Relaxed crystal structures

CuS2Cl6 (P-1), relaxed in r2SCAN+rVV10:
{"group": "P-1", "cell": {"a": 3.794, "b": 7.265, "c": 8.149, "alpha": 102.46, "beta": 103.15, "gamma": 90.08}, "sites": [["Cu", "1a", 0, 0, 0], ["S", "2i", 0.3164, 0.2335, 0.235], ["Cl", "2i", 0.0783, 0.4782, 0.2103], ["Cl", "2i", 0.2355, 0.1964, 0.4628], ["Cl", "2i", 0.3213, 0.1473, 0.8615]]}

CsCuSCl5 (C2/c), relaxed in r2SCAN+rVV10:
{"group": "I2/a", "cell": {"a": 6.425, "b": 10.213, "c": 13.204, "beta": 91.78}, "sites": [["Cu", "4a", 0, 0, 0], ["Cs", "4d", 0.25, 0.25, 0.25], ["S", "4e", 0.25, 0.683, 0], ["Cl", "4e", 0.25, 0.1659, 0], ["Cl", "8f", 0.1737, 0.9083, 0.1345], ["Cl", "8f", 0.1436, 0.557, 0.1084]]}

CuI2Cl4 (Iba2), relaxed in r2SCAN+rVV10:
{"group": "Iba2", "cell": {"a": 12.571, "b": 9.432, "c": 6.87}, "sites": [["Cu", "4a", 0, 0, 0], ["Cl", "8c", 0.1227, -0.0035, 0.252], ["I", "8c", 0.3197, 0.1254, 0.3818], ["Cl", "8c", 0.4865, 0.1997, 0.51]]}

FrCuCl3 (C2/c), relaxed in r2SCAN+rVV10:
{"group": "C2/c", "cell": {"a": 7.29, "b": 12.34, "c": 6.076, "beta": 94.81}, "sites": [["Cu", "4a", 0, 0, 0], ["Fr", "4e", 0, 0.6632, 0.25], ["Cl", "4e", 0, 0.1449, 0.25], ["Cl", "8f", 0.2354, 0.9183, 0.2152]]}

Cu2Hg3S2Cl6 (P-1), relaxed in r2SCAN+rVV10:
{"group": "P-1", "cell": {"a": 7.577, "b": 7.666, "c": 6.439, "alpha": 96.68, "beta": 86.67, "gamma": 117.54}, "sites": [["Cu", "1a", 0, 0, 0], ["Cu", "1b", 0, 0, 0.5], ["Hg", "1f", 0.5, 0, 0.5], ["Hg", "1g", 0, 0.5, 0.5], ["Hg", "1h", 0.5, 0.5, 0.5], ["S", "2i", 0.6662, 0.3406, 0.6572], ["Cl", "2i", 0.2532, 0.1265, 0.2542], ["Cl", "2i", 0.8388, 0.1482, 0.1927], ["Cl", "2i", 0.861, 0.7247, 0.2677]]}

FrCuCl3 (I4/mcm), relaxed in r2SCAN+rVV10:
{"group": "I4/mcm", "cell": {"a": 7.424, "c": 9.54}, "sites": [["Fr", "4a", 0, 0, 0.25], ["Cu", "4d", 0, 0.5, 0], ["Cl", "4b", 0, 0.5, 0.25], ["Cl", "8h", 0.209, 0.709, 0]]}

FrCuCl3 (C2221), relaxed in r2SCAN+rVV10:
{"group": "C222_1", "cell": {"a": 7.374, "b": 12.144, "c": 11.939}, "sites": [["Fr", "4a", 0.0224, 0, 0], ["Fr", "4b", 0, 0.6811, 0.25], ["Cu", "8c", 0.0132, 0.3476, 0.1196], ["Cl", "4a", 0.5145, 0, 0], ["Cl", "4b", 0, 0.2003, 0.25], ["Cl", "8c", 0.2345, 0.4266, 0.2206], ["Cl", "8c", 0.8044, 0.2662, 0.0141]]}
